Relaxed structures: In0.6875Ga0.3125As/In0.375Al0.625As0.25P0.75 on In0.5Al0.5As(001)

Each layer is strained to the substrate's lattice, and an alloy is one quasirandom cell.

Bulk In0.375Al0.625As0.25P0.75, strained in its (001) plane (10 Al, 4 As, 6 In and 12 P atoms), relaxed in r2SCAN+rVV10:
32
Lattice="8.3099 0 0 0 8.3099 0 0 0 10.8663" pbc="T T T"
In 0.036 0.009 0.721
In 0.035 4.147 0.75
In 4.124 0.04 0.769
Al 4.125 4.111 0.794
P 6.139 4.139 2.111
P 6.25 0.01 2.212
P 2.177 4.14 2.166
P 2.061 0.009 2.27
Al 2.094 2.11 3.449
Al 6.213 2.109 3.438
Al 2.063 6.196 3.412
Al 6.244 6.197 3.399
P 0.008 2.2 4.639
P 0.007 6.109 4.645
P 4.142 2.092 4.743
As 4.144 6.223 4.752
In 0.046 0.009 5.986
Al 4.118 0.05 6.027
Al 0.025 4.143 6.031
Al 4.129 4.112 6.082
P 6.244 4.138 7.236
As 6.141 0.017 7.363
P 2.065 4.141 7.406
As 2.178 0.016 7.538
Al 2.097 2.164 8.825
In 6.207 2.16 8.827
Al 2.064 6.151 8.777
In 6.239 6.153 8.779
P 0.101 2.095 10.123
P 0.101 6.217 10.123
P 4.05 2.204 10.235
As 4.053 6.109 10.236

A superlattice of the two layers (15 Al, 29 As, 6 Ga, 27 In and 19 P atoms), relaxed in r2SCAN:
96
Lattice="8.3099 0 0 0 8.3099 0 0 0 34.4032" pbc="T T T"
In 8.306 0.002 0.686
Ga 4.163 0.05 0.703
In 4.164 4.103 0.691
In 8.306 4.149 0.655
As 2.184 0.015 2.17
As 6.13 0.026 2.173
As 2.07 4.146 2.222
As 6.245 4.133 2.227
In 6.193 6.238 3.733
In 2.108 2.077 3.794
In 6.205 2.075 3.808
In 2.125 6.238 3.763
As 0.004 2.069 5.332
As 8.296 6.245 5.258
As 4.153 2.183 5.432
As 4.179 6.134 5.384
Ga 4.172 4.181 6.879
In 8.285 4.186 6.866
In 4.175 8.294 6.855
In 8.282 8.283 6.864
As 2.177 4.256 8.316
As 6.125 4.157 8.402
As 2.077 8.212 8.375
As 6.224 0.001 8.462
In 2.104 2.085 9.793
Ga 6.187 2.077 9.803
Ga 2.114 6.233 9.788
Ga 6.197 6.234 9.795
As 0.002 6.215 11.097
As 8.205 2.093 11.188
As 4.155 6.317 11.211
As 4.243 1.988 11.299
In 4.173 4.177 12.731
In 8.287 4.181 12.73
Ga 4.176 8.285 12.712
In 8.292 8.284 12.714
As 2.189 8.303 14.167
As 6.123 8.279 14.206
As 2.077 4.157 14.263
As 6.229 4.177 14.306
In 2.126 2.055 15.793
In 6.183 2.052 15.795
In 2.121 6.25 15.808
In 6.188 6.251 15.854
As 8.308 2.037 17.295
As 0.009 6.269 17.338
As 4.157 2.159 17.444
As 4.144 6.15 17.467
In 8.305 4.136 18.841
In 4.159 0.005 18.941
In 8.306 0.017 18.927
Al 4.158 4.15 18.887
P 2.175 4.144 20.229
P 6.134 4.147 20.256
P 2.069 0.009 20.404
P 6.24 0.008 20.427
Al 2.062 6.185 21.521
Al 2.103 2.125 21.555
Al 6.204 2.123 21.592
Al 6.246 6.187 21.563
P 0.02 2.208 22.756
P 0.021 6.103 22.775
P 4.13 2.1 22.876
As 4.131 6.216 22.882
In 0.056 0.014 24.103
Al 4.111 0.05 24.15
Al 0.034 4.141 24.152
Al 4.123 4.113 24.207
P 6.246 4.138 25.341
As 6.143 0.017 25.478
P 2.065 4.139 25.523
As 2.179 0.017 25.667
Al 2.099 2.174 26.94
In 6.208 2.168 26.937
Al 2.066 6.141 26.889
In 6.24 6.145 26.889
P 0.104 2.114 28.231
P 0.105 6.196 28.23
P 4.049 2.223 28.343
As 4.052 6.089 28.343
In 0.045 0.007 29.652
In 4.12 0.038 29.696
In 0.045 4.146 29.756
Al 4.122 4.11 29.798
P 6.251 0.007 31.103
P 6.14 4.136 31.116
P 2.066 0.005 31.19
P 2.183 4.138 31.201
Al 6.248 6.243 32.334
Al 2.097 2.055 32.427
Al 6.218 2.054 32.376
Al 2.066 6.242 32.391
P 8.301 2.073 33.586
P 8.299 6.231 33.582
P 4.168 1.968 33.675
As 4.172 6.334 33.693
